Relaxed point defects in Ge3F8 (P21/c)

Each is one defect in a periodic cell, named by the atoms that it adds and removes. Nearby atoms may have rearranged, and its site needn't be the most stable one. Unless it was free, the lattice is the bulk crystal's, which may come from another functional.

Sb in place of one Ge atom (F64Ge23Sb, atomic moments summing to 0.9 μB), relaxed in HSE06:
88
Lattice="0 -10.077 0 9.7193 -5.0385 -0.0039 0.1651 0 11.6969" pbc="T T T"
Sb 9.715 -15.098 0.029
Ge 4.864 -10.071 -0.001
Ge 4.865 -5.052 -0.002
F 6.31 -9.126 0.448
F 1.479 -4.155 0.431
F 6.319 -4.111 0.434
F 1.629 -9.004 0.512
F 5.657 -11.612 0.656
F 0.74 -6.597 0.7
F 5.636 -6.589 0.672
F 0.916 -1.656 0.714
F 4.155 -9.796 1.64
F 9.013 -9.75 1.624
F 4.142 -4.756 1.628
Ge 2.258 -7.158 1.946
F 8.943 -4.851 1.915
Ge 7.115 -12.145 1.962
Ge 7.088 -7.159 1.993
Ge 2.339 -2.16 2.068
F 1.699 -10.556 2.923
F 6.547 -10.5 2.897
F 1.692 -5.481 2.93
F 6.493 -5.495 2.906
F 5.677 -2.944 2.924
F 0.851 -8.034 2.958
F 5.644 -8 2.959
F 0.861 -2.981 3.002
Ge 0.26 -9.684 3.926
Ge 5.088 -9.659 3.882
Ge 0.269 -4.649 3.903
Ge 5.085 -4.599 3.866
F 8.095 -12.324 4.172
F 3.261 -7.301 4.226
F 8.059 -7.278 4.195
F 3.241 -2.261 4.258
F 1.761 -9.113 5.231
F 6.549 -9.092 5.181
F 1.718 -4.075 5.237
F 6.566 -4.048 5.156
F 5.924 -11.644 5.364
F 1.095 -6.629 5.418
F 5.904 -6.604 5.402
F 1.074 -1.593 5.446
Ge 7.37 -12.588 5.803
Ge 7.347 -7.558 5.836
Ge 2.545 -7.575 5.858
Ge 2.514 -2.542 5.892
F 8.807 -13.54 6.26
F 3.991 -8.521 6.312
F 8.801 -8.496 6.265
F 3.965 -3.481 6.329
F 3.316 -11.08 6.539
F 8.174 -11.055 6.45
F 3.345 -6.033 6.509
F 8.141 -6.013 6.477
F 6.64 -12.865 7.436
F 1.829 -7.828 7.503
F 6.643 -7.834 7.472
F 1.795 -2.814 7.524
Ge 4.787 -10.519 7.823
Ge 9.628 -10.497 7.784
Ge 4.794 -5.463 7.804
Ge 9.602 -5.446 7.766
F 9.017 -12.147 8.679
F 4.246 -7.13 8.738
F 9.037 -7.099 8.73
F 4.207 -12.177 8.77
F 3.37 -9.638 8.793
F 8.2 -9.648 8.756
F 3.341 -4.629 8.797
F 8.174 -4.583 8.772
Ge 7.537 -12.966 9.622
Ge 2.802 -7.964 9.701
Ge 7.63 -7.991 9.73
Ge 2.773 -2.98 9.733
F 0.945 -10.342 9.926
F 5.749 -10.363 10.065
F 0.873 -5.383 10.065
F 5.745 -5.331 10.061
F 8.968 -13.443 10.94
F 4.255 -8.535 11.024
F 9.146 -8.535 10.985
F 4.24 -3.512 11.036
F 8.308 -6.115 11.214
F 3.582 -5.997 11.249
F 3.579 -11.016 11.269
F 8.403 -10.967 11.258
Ge 0.165 -5.045 11.694

Sb in place of one Ge atom (F64Ge23Sb, charge -1), loosely relaxed in HSE06:
88
Lattice="0 -10.077 0 9.7193 -5.0385 -0.0039 0.1651 0 11.6969" pbc="T T T"
Ge 4.899 -5.067 0.017
Sb 9.631 -14.947 0.148
F 6.345 -9.125 0.387
F 1.478 -4.152 0.448
F 6.367 -4.109 0.405
F 1.783 -8.924 0.489
F 5.674 -11.593 0.645
F 0.734 -6.629 0.659
F 5.674 -6.569 0.676
F 0.969 -1.561 0.665
F 4.181 -9.75 1.606
F 9.02 -9.792 1.622
F 4.182 -4.708 1.642
Ge 2.217 -7.389 1.845
Ge 7.119 -12.09 1.978
Ge 2.299 -2.155 1.999
Ge 7.204 -7.103 2.156
F 8.913 -5.542 2.438
F 0.752 -8.195 2.812
F 5.665 -12.982 2.895
F 6.544 -10.46 2.888
F 1.677 -5.526 2.94
F 6.424 -5.479 2.943
F 1.742 -10.6 2.972
F 5.644 -7.99 3.023
F 0.857 -3.005 2.971
Ge 5.004 -4.535 3.838
Ge 5.054 -9.612 3.884
Ge 0.306 -4.711 3.875
Ge 0.203 -9.862 3.98
F 8.065 -12.3 4.126
F 8.003 -7.295 4.23
F 3.292 -7.326 4.269
F 3.263 -2.308 4.283
F 6.52 -3.992 5.131
F 5.885 -11.597 5.297
F 1.828 -9.135 5.308
F 6.485 -9.053 5.251
F 1.722 -4.091 5.259
F 1.1 -6.655 5.42
F 5.885 -6.537 5.431
F 1.075 -1.623 5.446
Ge 7.333 -12.533 5.765
Ge 2.55 -7.593 5.881
Ge 7.29 -7.525 5.896
Ge 2.523 -2.563 5.905
F 8.756 -13.487 6.241
F 8.754 -8.458 6.312
F 8.132 -10.977 6.351
F 4.02 -8.501 6.385
F 3.968 -3.505 6.369
F 3.329 -11.101 6.538
F 3.331 -6.029 6.53
F 8.161 -5.989 6.458
F 6.581 -12.765 7.385
F 1.834 -7.81 7.544
F 6.59 -7.739 7.516
F 1.795 -2.806 7.537
Ge 9.544 -10.331 7.725
Ge 4.786 -10.501 7.836
Ge 4.779 -5.457 7.811
Ge 9.565 -5.373 7.8
F 8.949 -12.035 8.529
F 8.184 -9.572 8.749
F 4.212 -7.11 8.749
F 9.043 -7.015 8.748
F 8.086 -4.546 8.687
F 4.206 -12.174 8.777
F 3.33 -9.658 8.794
F 3.335 -4.615 8.827
Ge 7.574 -12.854 9.595
Ge 2.762 -7.969 9.68
Ge 2.791 -2.968 9.766
Ge 7.662 -7.775 9.935
F 5.751 -10.39 10.028
F 0.902 -10.29 10.106
F 0.884 -5.373 10.066
F 5.741 -5.353 10.062
F 9.118 -13.316 10.604
F 4.298 -8.528 10.962
F 9.18 -8.519 11.02
F 4.267 -3.52 11.045
F 8.32 -6.187 11.121
F 8.4 -10.954 11.245
F 3.607 -11.012 11.255
F 3.589 -5.99 11.299
Ge 5.054 -10.053 11.662
Ge 0.179 -5.06 11.688

Te in place of one Ge atom (F64Ge23Te, charge +2), loosely relaxed in r2SCAN+rVV10:
88
Lattice="0 -10.077 0 9.7193 -5.0385 -0.0039 0.1651 0 11.6969" pbc="T T T"
Ge 9.646 -10.051 0.006
Ge 0.007 -10.047 0.106
F 6.249 -9.144 0.416
F 6.206 -4.109 0.487
F 1.426 -4.022 0.508
F 5.594 -11.645 0.612
F 1.416 -9.1 0.587
F 5.583 -6.611 0.637
F 0.841 -6.5 0.677
F 0.811 -1.542 0.712
F 4.085 -9.826 1.621
F 3.989 -4.876 1.62
F 8.975 -9.802 1.651
Ge 2.239 -2.493 1.694
Ge 2.452 -6.832 1.812
Ge 7.031 -12.2 1.91
Ge 7.048 -7.188 1.923
F 9.115 -4.839 1.936
F 6.522 -10.535 2.859
F 5.618 -8.003 2.933
F 6.519 -5.5 2.87
F 1.697 -5.402 2.885
F 5.632 -2.984 2.944
F 0.79 -2.933 2.896
F 1.731 -10.395 2.979
F 0.727 -8.049 3.124
Ge 5.114 -9.676 3.865
Ge 0.201 -4.567 3.907
Ge 5.146 -4.638 3.945
Te 0.306 -9.698 3.95
F 8.128 -12.406 4.133
F 3.207 -2.189 4.126
F 3.243 -7.239 4.168
F 8.175 -7.162 4.272
F 6.647 -9.081 5.117
F 1.706 -9.09 5.181
F 6.646 -4.115 5.158
F 1.661 -3.947 5.155
F 1.033 -1.402 5.253
F 6.016 -11.679 5.423
F 5.949 -6.616 5.444
F 1.108 -6.55 5.36
Ge 7.461 -12.642 5.801
Ge 2.601 -7.399 5.837
Ge 2.539 -2.43 5.762
Ge 7.404 -7.567 5.865
F 8.958 -13.648 6.078
F 3.972 -8.446 6.247
F 3.96 -3.39 6.242
F 8.857 -8.525 6.292
F 3.316 -10.973 6.407
F 8.323 -11.146 6.46
F 3.379 -5.892 6.465
F 8.177 -6.051 6.621
F 1.823 -7.748 7.422
F 1.742 -2.647 7.361
F 6.846 -12.983 7.456
F 6.671 -7.924 7.492
Ge 4.791 -10.486 7.788
Ge 9.691 -10.535 7.838
Ge 4.835 -5.44 7.872
Ge 9.655 -5.563 7.964
F 4.227 -12.176 8.683
F 3.31 -9.657 8.729
F 4.184 -7.116 8.723
F 9.163 -12.223 8.783
F 8.182 -9.74 8.794
F 9.052 -7.192 8.841
F 3.326 -4.581 8.754
F 8.233 -4.649 8.921
Ge 2.762 -2.907 9.63
Ge 7.666 -13.013 9.728
Ge 7.523 -8.111 9.668
Ge 2.727 -8.012 9.657
F 5.68 -10.337 10.029
F 5.688 -5.336 10.052
F 0.901 -5.234 10.121
F 0.844 -10.337 10.158
F 4.139 -8.556 11.023
F 4.135 -3.539 11.049
F 9.017 -8.529 11.084
F 9.037 -13.566 11.241
F 3.518 -11.063 11.215
F 8.414 -11.048 11.241
F 3.494 -6.027 11.267
F 8.41 -5.931 11.513
Ge 4.953 -10.09 11.681
Ge 4.967 -5.066 11.679

Te in place of one Ge atom (F64Ge23Te), loosely relaxed in r2SCAN+rVV10:
88
Lattice="0 -10.077 0 9.7193 -5.0385 -0.0039 0.1651 0 11.6969" pbc="T T T"
Ge 9.718 -10.081 0.013
Ge 4.827 -5.047 0.029
F 1.439 -9.126 0.385
F 6.301 -9.125 0.443
F 1.489 -4.158 0.434
F 6.273 -4.103 0.484
F 5.625 -11.616 0.643
F 0.753 -6.61 0.687
F 5.549 -6.605 0.728
F 0.899 -1.726 1.015
F 8.989 -4.867 1.484
F 4.119 -9.799 1.621
F 9.026 -9.753 1.651
F 4.091 -4.747 1.656
Ge 7.098 -12.167 1.924
Ge 7.069 -7.188 1.951
Ge 2.261 -7.13 1.96
Ge 2.415 -2.178 2.134
F 6.547 -10.508 2.875
F 0.866 -8.076 2.939
F 1.688 -5.519 2.94
F 6.565 -5.476 2.893
F 5.693 -2.952 2.942
F 1.851 -10.533 3.012
F 5.643 -8.012 2.966
F 0.959 -3.029 3.106
Ge 0.368 -9.726 3.94
Ge 5.113 -9.679 3.895
Ge 5.149 -4.634 3.886
Ge 0.274 -4.645 3.954
F 8.128 -12.296 4.181
F 3.252 -7.314 4.189
F 8.087 -7.344 4.167
F 3.311 -2.307 4.298
F 1.738 -9.118 5.237
F 6.566 -9.119 5.188
F 6.612 -4.047 5.176
F 5.9 -6.626 5.34
F 1.745 -4.103 5.301
F 5.935 -11.651 5.376
F 1.097 -6.634 5.396
F 1.115 -1.594 5.405
Ge 7.405 -12.57 5.806
Ge 7.364 -7.553 5.819
Ge 2.566 -7.548 5.844
Ge 2.541 -2.55 5.919
F 8.851 -13.518 6.275
F 4 -8.517 6.276
F 8.823 -8.488 6.291
F 8.113 -6.005 6.422
F 3.991 -3.48 6.402
F 3.332 -11.069 6.549
F 8.184 -11.038 6.483
F 3.366 -6.011 6.48
F 6.674 -12.851 7.458
F 1.847 -7.817 7.49
F 6.638 -7.818 7.454
F 1.784 -2.778 7.544
Ge 9.692 -5.351 7.708
Ge 4.84 -10.53 7.83
Ge 9.649 -10.474 7.831
Ge 4.813 -5.446 7.823
F 9.028 -12.154 8.731
F 4.265 -7.095 8.699
F 8.154 -4.569 8.716
F 4.227 -12.179 8.785
F 3.458 -9.597 8.767
F 8.245 -9.611 8.771
F 3.336 -4.614 8.815
F 9.099 -6.986 8.856
F 0.971 -9.697 9.39
Ge 7.522 -13.007 9.573
Ge 2.761 -7.951 9.647
Ge 7.63 -7.911 9.747
Ge 2.788 -2.969 9.749
F 5.746 -10.366 10.057
F 0.857 -5.344 10.063
F 5.719 -5.313 10.088
F 8.957 -13.645 11.03
F 4.231 -8.524 11.033
F 9.122 -8.506 11.044
F 4.222 -3.484 11.052
F 3.537 -11 11.225
F 8.032 -6.134 11.248
F 8.416 -11 11.275
F 3.54 -5.966 11.251
Te 0.179 -0.215 11.475
Ge 5.004 -10.059 11.682

Te in place of one Ge atom (F64Ge23Te, charge +1, atomic moments summing to 0.7 μB), loosely relaxed in r2SCAN+rVV10:
88
Lattice="0 -10.077 0 9.7193 -5.0385 -0.0039 0.1651 0 11.6969" pbc="T T T"
Ge 4.808 -10.068 0.014
Ge 0.02 -10.047 0.114
F 6.332 -4.07 0.41
F 1.454 -9.101 0.54
F 6.266 -9.122 0.476
F 0.947 -6.458 0.473
F 1.443 -3.956 0.47
F 5.622 -11.614 0.65
F 5.64 -6.562 0.636
F 0.787 -1.503 0.829
F 9.05 -9.866 1.628
F 4.135 -4.69 1.553
F 4.107 -9.8 1.659
Ge 2.227 -2.51 1.744
Ge 7.095 -12.123 1.932
Ge 7.06 -7.186 1.936
Ge 2.318 -7.037 1.896
F 9.065 -4.72 1.879
F 0.768 -7.592 2.741
F 6.523 -10.484 2.882
F 6.55 -5.473 2.87
F 1.848 -5.304 2.87
F 0.807 -2.966 2.942
F 5.665 -2.94 2.926
F 5.605 -7.964 2.963
F 1.668 -10.174 3.054
Ge 5.049 -9.65 3.837
Ge 5.089 -4.602 3.803
Ge 0.307 -4.687 3.882
Te 0.098 -9.622 3.966
F 8.029 -12.33 4.186
F 3.148 -7.446 4.2
F 3.211 -2.277 4.186
F 8.087 -7.303 4.263
F 6.554 -4.107 5.135
F 6.534 -9.128 5.197
F 1.702 -4.094 5.218
F 1.56 -9.174 5.352
F 1.037 -6.651 5.355
F 1.048 -1.618 5.406
F 5.885 -11.692 5.455
F 5.919 -6.645 5.484
Ge 7.334 -12.649 5.829
Ge 2.526 -2.543 5.826
Ge 7.36 -7.623 5.879
Ge 2.502 -7.535 5.876
F 8.82 -13.66 6.133
F 8.799 -8.597 6.327
F 3.899 -8.549 6.315
F 3.975 -3.484 6.284
F 3.336 -6.008 6.431
F 8.185 -11.158 6.514
F 3.296 -11.058 6.477
F 8.186 -6.107 6.598
F 6.718 -13.021 7.475
F 6.648 -7.921 7.535
F 1.763 -7.757 7.498
F 1.806 -2.805 7.48
Ge 4.738 -10.466 7.773
Ge 9.62 -10.52 7.798
Ge 4.818 -5.463 7.778
Ge 9.664 -5.623 7.935
F 4.223 -12.155 8.691
F 4.213 -7.134 8.711
F 3.356 -4.614 8.737
F 9.124 -12.201 8.772
F 8.142 -9.735 8.809
F 3.297 -9.636 8.79
F 9.03 -7.221 8.839
F 8.276 -4.65 8.875
Ge 2.779 -2.948 9.625
Ge 7.669 -13.047 9.741
Ge 7.493 -8.108 9.679
Ge 2.774 -7.947 9.723
F 5.803 -5.314 10.013
F 0.886 -5.115 10.024
F 5.714 -10.31 10.076
F 0.863 -10.417 10.185
F 4.265 -3.474 10.958
F 4.188 -8.516 11.056
F 8.994 -8.516 11.112
F 9.096 -13.567 11.166
F 8.448 -11.038 11.207
F 3.603 -5.942 11.166
F 3.532 -11.022 11.262
F 8.427 -5.934 11.504
Ge 5.055 -5.01 11.63
Ge 9.856 -10.034 11.652

Te in place of one Ge atom (F64Ge23Te, charge -2), loosely relaxed in r2SCAN+rVV10:
88
Lattice="0 -10.077 0 9.7193 -5.0385 -0.0039 0.1651 0 11.6969" pbc="T T T"
Ge 5.038 -5.046 0.02
F 6.45 -9.169 0.341
F 1.597 -4.115 0.321
F 5.787 -11.657 0.506
F 0.981 -6.58 0.516
F 6.456 -4.058 0.469
F 0.998 -1.485 0.595
F 5.906 -6.573 0.657
F 9.716 -14.367 1.376
F 4.263 -9.837 1.52
F 9.195 -9.813 1.575
F 4.328 -4.8 1.671
Ge 7.254 -7.561 1.784
Ge 2.412 -1.922 2.144
Ge 7.47 -12.577 2.247
Ge 2.063 -7.211 2.247
F 1.85 -10.453 2.837
F 5.614 -7.923 2.853
F 1.872 -5.293 2.868
Te 8.356 -5.008 2.905
F 0.836 -2.882 2.95
F 6.575 -10.289 2.973
F 0.432 -7.372 3.007
F 5.666 -2.918 3.019
F 6.235 -5.495 3.431
Ge 5.058 -9.618 3.696
Ge 0.288 -4.585 3.727
Ge 4.804 -4.406 3.931
F 7.876 -7.49 4.227
F 7.841 -12.178 4.325
F 3.011 -7.286 4.328
F 3.147 -2.158 4.366
F 1.677 -4.072 5.215
F 6.359 -9.174 5.351
F 6.324 -3.986 5.359
F 1.481 -9.088 5.452
F 0.887 -1.661 5.546
F 5.702 -11.641 5.576
F 5.763 -6.723 5.601
F 0.932 -6.55 5.603
Ge 7.234 -7.683 5.897
Ge 7.178 -12.559 5.978
Ge 2.313 -7.637 5.982
Ge 2.367 -2.54 5.965
F 8.632 -13.539 6.317
F 8.726 -8.576 6.308
F 3.821 -8.529 6.404
F 8.044 -6.068 6.419
F 3.853 -3.454 6.392
F 8.01 -11.031 6.588
F 3.235 -6.047 6.58
F 3.088 -11.06 6.672
Ge 9.564 -5.4 7.511
F 6.657 -7.907 7.612
F 1.69 -2.927 7.592
F 6.56 -12.837 7.658
Ge 9.644 -10.49 7.744
F 1.712 -7.744 7.693
Ge 4.738 -5.453 7.725
Ge 4.666 -10.429 7.79
F 9.029 -7.105 8.614
F 9.021 -12.133 8.67
F 4.364 -7.102 8.726
F 8.187 -4.605 8.707
F 4.182 -12.152 8.754
F 8.242 -9.616 8.827
F 3.325 -9.579 8.869
F 3.395 -4.64 8.866
Ge 7.676 -7.95 9.645
Ge 7.704 -13.068 9.732
Ge 2.832 -2.952 9.817
F 1.035 -0.565 9.814
F 5.864 -10.364 9.923
Ge 2.921 -7.852 9.854
F 0.968 -5.32 9.932
F 5.918 -5.31 10.09
F 9.467 -13.61 10.704
F 4.444 -8.565 10.975
F 9.218 -8.538 11.001
F 3.697 -11.087 11.138
F 4.356 -3.54 11.062
F 8.578 -11.056 11.203
F 3.78 -6.046 11.31
F 8.644 -5.855 11.335
Ge 0.512 -10.099 11.424
Ge 5.182 -10.186 11.593
F 2.038 -9.192 11.639
Ge 0.308 -5.062 11.604

Te in place of one Ge atom (F64Ge23Te, charge -4), loosely relaxed in r2SCAN+rVV10:
88
Lattice="0 -10.077 0 9.7193 -5.0385 -0.0039 0.1651 0 11.6969" pbc="T T T"
Ge 0.061 -10.04 0.014
F 1.081 -6.583 0.341
F 1.602 -4.04 0.316
F 6.419 -9.184 0.4
F 6.377 -4.06 0.361
F 1.519 -9.128 0.529
F 5.664 -6.567 0.469
F 5.725 -11.622 0.59
F 0.835 -1.515 0.661
F 9.292 -10.011 1.543
F 4.123 -4.654 1.482
F 4.219 -9.782 1.606
F 8.952 -4.74 1.558
Ge 7.069 -12.206 2.096
Ge 2.196 -7.33 2.083
Ge 2.379 -1.911 2.062
Ge 7.655 -7.322 2.175
F 1.969 -5.472 2.711
F 6.172 -5.286 2.725
F 0.576 -7.606 2.8
F 6.409 -10.563 2.896
F 1.798 -10.536 2.906
F 5.756 -7.946 2.949
F 0.993 -3.099 2.909
F 5.477 -2.83 2.901
F 8.17 -8.819 3.283
Ge 4.749 -4.588 3.544
Ge 0.286 -4.769 3.622
Ge 5.066 -9.457 3.851
Te 8.625 -5.973 4.23
F 7.902 -12.277 4.251
F 3.079 -7.337 4.34
F 3.262 -2.257 4.36
F 6.497 -8.983 5.18
F 1.786 -4.117 5.326
F 6.3 -3.943 5.26
F 5.779 -11.523 5.465
F 1.571 -9.16 5.458
F 5.613 -6.585 5.53
F 0.951 -6.654 5.626
F 1.137 -1.658 5.743
Ge 7.246 -7.371 5.835
Ge 7.17 -12.577 5.879
Ge 2.363 -7.688 5.977
Ge 2.565 -2.631 5.985
F 8.641 -13.492 6.381
F 3.894 -8.548 6.41
F 8.772 -8.544 6.378
F 4.036 -3.546 6.427
F 8.006 -10.996 6.492
F 3.361 -11.135 6.647
F 3.187 -6.096 6.626
F 7.73 -5.805 7.121
F 6.586 -7.893 7.432
Ge 9.494 -10.122 7.503
F 6.523 -12.78 7.552
Ge 9.45 -5.184 7.634
F 1.771 -7.878 7.709
Ge 4.761 -5.5 7.708
F 1.908 -2.95 7.672
Ge 4.804 -10.469 7.837
F 9.064 -12.019 8.732
F 4.265 -12.135 8.792
F 8.198 -9.51 8.799
F 4.237 -7.174 8.766
F 9.196 -7.077 8.799
F 3.416 -4.61 8.826
F 3.361 -9.658 8.853
F 8.323 -4.372 8.958
Ge 2.786 -7.96 9.745
Ge 2.821 -2.962 9.74
Ge 7.759 -12.762 9.825
Ge 7.78 -7.774 9.814
F 5.846 -5.257 9.92
F 1.01 -5.176 9.869
F 5.799 -10.342 10.015
F 1.008 -10.243 10.101
F 4.314 -8.53 11.033
F 4.36 -3.472 10.954
F 9.203 -13.476 11.092
F 9.199 -8.532 11.065
F 8.53 -5.958 11.124
F 3.628 -5.918 11.104
F 3.641 -10.996 11.241
F 8.596 -10.99 11.15
Ge 0.391 -5.061 11.546
Ge 5.132 -5.062 11.582
Ge 5.109 -10.067 11.669

Te in place of one Ge atom (F64Ge23Te, charge -3, atomic moments summing to 0.6 μB), loosely relaxed in r2SCAN+rVV10:
88
Lattice="0 -10.077 0 9.7193 -5.0385 -0.0039 0.1651 0 11.6969" pbc="T T T"
Ge 0.031 -10.029 0.023
F 1.073 -6.564 0.321
F 1.585 -4.034 0.31
F 6.403 -9.195 0.417
F 6.407 -4.037 0.368
F 1.495 -9.126 0.548
F 5.746 -6.557 0.506
F 5.709 -11.627 0.605
F 0.773 -1.508 0.683
F 9.259 -9.994 1.521
F 4.222 -4.696 1.538
F 8.907 -4.672 1.543
F 4.2 -9.786 1.615
Ge 2.183 -7.313 2.041
Ge 7.088 -12.195 2.075
Ge 7.625 -7.496 2.089
Ge 2.322 -1.93 2.093
F 2.005 -5.433 2.708
F 0.565 -7.537 2.77
F 6.427 -10.548 2.905
F 5.817 -7.949 2.928
F 6.333 -5.281 2.874
F 0.929 -3.076 2.944
F 5.523 -2.842 2.919
F 1.674 -10.576 2.951
F 8.195 -8.818 3.34
Ge 4.839 -4.581 3.614
Ge 0.358 -4.852 3.652
Ge 5.091 -9.478 3.869
Te 8.63 -5.921 4.144
F 7.926 -12.285 4.244
F 3.086 -7.371 4.319
F 3.241 -2.259 4.334
F 6.498 -8.959 5.197
F 1.764 -4.139 5.285
F 6.373 -3.968 5.257
F 5.793 -11.537 5.442
F 1.573 -9.173 5.464
F 5.696 -6.542 5.466
F 0.969 -6.659 5.611
F 1.055 -1.693 5.598
Ge 7.2 -12.562 5.879
Ge 7.271 -7.366 5.885
Ge 2.379 -7.699 5.964
Ge 2.516 -2.628 5.951
F 8.733 -8.421 6.339
F 8.661 -13.482 6.377
F 3.908 -8.559 6.4
F 3.999 -3.531 6.396
F 8.027 -10.972 6.476
F 3.285 -11.132 6.623
F 3.22 -6.105 6.596
F 7.787 -5.838 7.09
F 6.537 -12.76 7.543
F 6.534 -7.857 7.46
Ge 9.527 -10.26 7.612
F 1.836 -2.932 7.61
F 1.78 -7.857 7.698
Ge 4.746 -5.492 7.732
Ge 9.513 -5.243 7.725
Ge 4.766 -10.481 7.816
F 9.058 -11.987 8.696
F 4.247 -12.147 8.778
F 8.195 -9.502 8.785
F 4.227 -7.157 8.776
F 9.174 -7.052 8.817
F 3.393 -4.609 8.826
F 3.346 -9.656 8.851
F 8.32 -4.368 8.932
Ge 7.736 -12.77 9.837
Ge 2.781 -7.963 9.753
Ge 7.745 -7.791 9.815
Ge 2.831 -2.959 9.777
F 5.862 -5.258 9.938
F 0.984 -5.159 9.853
F 5.788 -10.348 10.027
F 0.985 -10.241 10.112
F 4.305 -8.532 11.042
F 4.356 -3.486 10.983
F 9.201 -13.457 11.054
F 8.585 -10.986 11.116
F 9.179 -8.522 11.059
F 8.496 -5.935 11.127
F 3.622 -11.006 11.238
F 3.672 -5.932 11.155
Ge 0.371 -5.048 11.538
Ge 5.175 -5.067 11.608
Ge 5.086 -10.078 11.677

Te in place of one Ge atom (F64Ge23Te, charge -1, atomic moments summing to 0.7 μB), loosely relaxed in r2SCAN+rVV10:
88
Lattice="0 -10.077 0 9.7193 -5.0385 -0.0039 0.1651 0 11.6969" pbc="T T T"
Ge 4.867 -10.056 0.027
F 1.517 -4.022 0.346
F 0.934 -6.51 0.419
F 1.29 -9.161 0.539
F 6.332 -9.144 0.493
F 6.339 -4.057 0.459
F 5.647 -11.634 0.646
F 5.705 -6.549 0.649
F 0.721 -1.573 0.641
F 8.714 -4.886 1.391
F 9.073 -9.619 1.495
F 4.187 -4.741 1.643
F 4.174 -9.836 1.696
Ge 7.095 -12.237 1.881
Ge 2.19 -2.192 1.91
Ge 7.151 -7.138 2.01
Ge 1.728 -7.32 2.275
F 9.733 -11.681 2.709
F 6.601 -10.568 2.899
F 5.688 -8.037 2.938
F 6.508 -5.498 2.932
F 0.795 -2.92 2.927
F 1.686 -10.595 2.964
F 1.937 -5.245 3.046
F 5.667 -2.985 2.951
Te 0.209 -9.391 3.724
Ge 5.101 -9.711 3.819
Ge 0.286 -4.731 3.79
Ge 5.005 -4.634 3.815
F 8.103 -12.681 4.23
F 8.046 -7.373 4.169
F 3.226 -2.364 4.248
F 3.245 -7.539 4.365
F 6.538 -9.169 5.2
F 5.94 -11.724 5.326
F 6.454 -4.156 5.303
F 5.886 -6.682 5.364
F 1.687 -4.115 5.369
F 1.117 -6.729 5.479
F 1.081 -1.637 5.52
F 1.801 -9.228 5.805
Ge 7.333 -7.62 5.814
Ge 7.311 -12.713 5.874
Ge 2.528 -2.598 5.903
Ge 2.567 -7.642 6.039
F 8.777 -8.557 6.289
F 8.763 -13.632 6.402
F 8.166 -11.15 6.388
F 8.148 -6.055 6.426
F 3.997 -3.525 6.356
F 3.396 -11.127 6.514
F 3.399 -6.039 6.505
F 4.074 -8.499 6.56
F 6.583 -12.858 7.521
F 6.632 -7.827 7.472
F 1.864 -2.796 7.6
Ge 9.602 -10.491 7.73
F 1.878 -7.595 7.742
Ge 9.612 -5.467 7.662
Ge 4.759 -10.425 7.819
Ge 4.823 -5.471 7.824
F 9.048 -7.151 8.638
F 9.024 -12.153 8.692
F 8.154 -9.673 8.715
F 8.163 -4.616 8.722
F 4.222 -12.131 8.792
F 3.396 -4.609 8.802
F 3.343 -9.614 8.851
F 4.265 -7.097 8.852
Ge 7.604 -13.051 9.654
Ge 7.645 -7.969 9.673
Ge 2.776 -2.932 9.694
Ge 2.785 -7.904 9.812
F 0.914 -5.241 9.927
F 0.972 -10.378 10.036
F 5.747 -10.312 10.09
F 5.813 -5.267 10.066
F 9.098 -13.601 10.909
F 9.153 -8.509 10.888
F 8.423 -6.056 10.997
F 4.27 -3.48 11.048
F 4.241 -8.501 11.145
F 8.479 -10.991 11.212
F 3.621 -5.967 11.237
F 3.569 -10.986 11.295
Ge 9.823 -5.1 11.577
Ge 0.232 -5.003 11.595
Ge 5.057 -5.021 11.694

Te in place of one Ge atom (F64Ge23Te, charge +2), loosely relaxed in HSE06:
88
Lattice="0 -10.077 0 9.7193 -5.0385 -0.0039 0.1651 0 11.6969" pbc="T T T"
Te 0.002 -10.077 0
Ge 4.806 -10.076 0.016
Ge 0 -5.037 0
F 1.435 -4.061 0.377
F 6.363 -4.097 0.444
F 1.513 -9.209 0.531
F 6.254 -9.144 0.501
F 5.603 -11.626 0.644
F 5.704 -6.587 0.594
F 0.662 -1.585 0.607
F 0.857 -6.546 0.691
F 4.174 -4.798 1.612
F 8.937 -4.741 1.624
F 4.082 -9.856 1.659
F 9.041 -9.759 1.653
Ge 7.083 -12.146 1.885
Ge 7.041 -7.294 1.973
Ge 2.362 -6.983 2.071
Ge 2.498 -2.145 2.343
F 1.69 -10.545 2.927
F 6.528 -10.513 2.894
F 6.576 -5.536 2.873
F 5.693 -2.973 2.922
F 0.923 -8.011 2.953
F 5.591 -8.02 2.957
F 1.724 -5.395 2.962
F 0.875 -2.93 3.011
Ge 5.18 -4.664 3.848
Ge 5.085 -9.721 3.899
Ge 0.201 -4.578 3.88
Ge 0.341 -9.567 4.036
F 8.166 -12.336 4.136
F 8.056 -7.368 4.179
F 3.245 -7.245 4.225
F 3.188 -2.22 4.241
F 6.535 -9.153 5.191
F 1.774 -9.082 5.247
F 6.631 -4.065 5.163
F 1.674 -4.021 5.254
F 5.955 -11.691 5.373
F 1.087 -6.609 5.41
F 5.911 -6.639 5.38
F 1.041 -1.543 5.443
Ge 7.434 -12.591 5.742
Ge 7.33 -7.617 5.812
Ge 2.557 -7.494 5.879
Ge 2.453 -2.521 5.95
F 8.846 -13.568 6.249
F 3.976 -8.473 6.311
F 8.8 -8.502 6.282
F 3.932 -3.42 6.319
F 8.214 -11.091 6.437
F 8.113 -6.029 6.444
F 3.255 -11.047 6.53
F 3.352 -5.959 6.5
F 6.699 -12.89 7.45
F 6.642 -7.866 7.467
F 1.832 -7.743 7.513
F 1.72 -2.776 7.556
Ge 9.545 -5.544 7.655
Ge 9.686 -10.533 7.811
Ge 4.707 -10.449 7.845
Ge 4.802 -5.392 7.794
F 9.011 -12.181 8.68
F 8.162 -9.717 8.729
F 4.296 -7.093 8.735
F 8.963 -7.1 8.739
F 4.192 -12.14 8.771
F 3.309 -9.576 8.819
F 3.358 -4.6 8.798
F 8.197 -4.566 8.765
Ge 7.389 -12.965 9.349
Ge 7.524 -8.129 9.62
Ge 2.845 -7.818 9.719
Ge 2.802 -2.967 9.808
F 0.844 -5.354 10.039
F 5.803 -5.257 10.034
F 0.95 -10.371 10.067
F 5.711 -10.314 10.08
F 9.028 -8.568 11.001
F 4.282 -3.487 11.049
F 9.226 -13.529 11.083
F 4.181 -8.525 11.098
F 3.523 -11.015 11.248
F 3.631 -5.969 11.192
F 8.374 -5.903 11.159
F 8.451 -11.053 11.315
Ge 5.079 -5.037 11.676
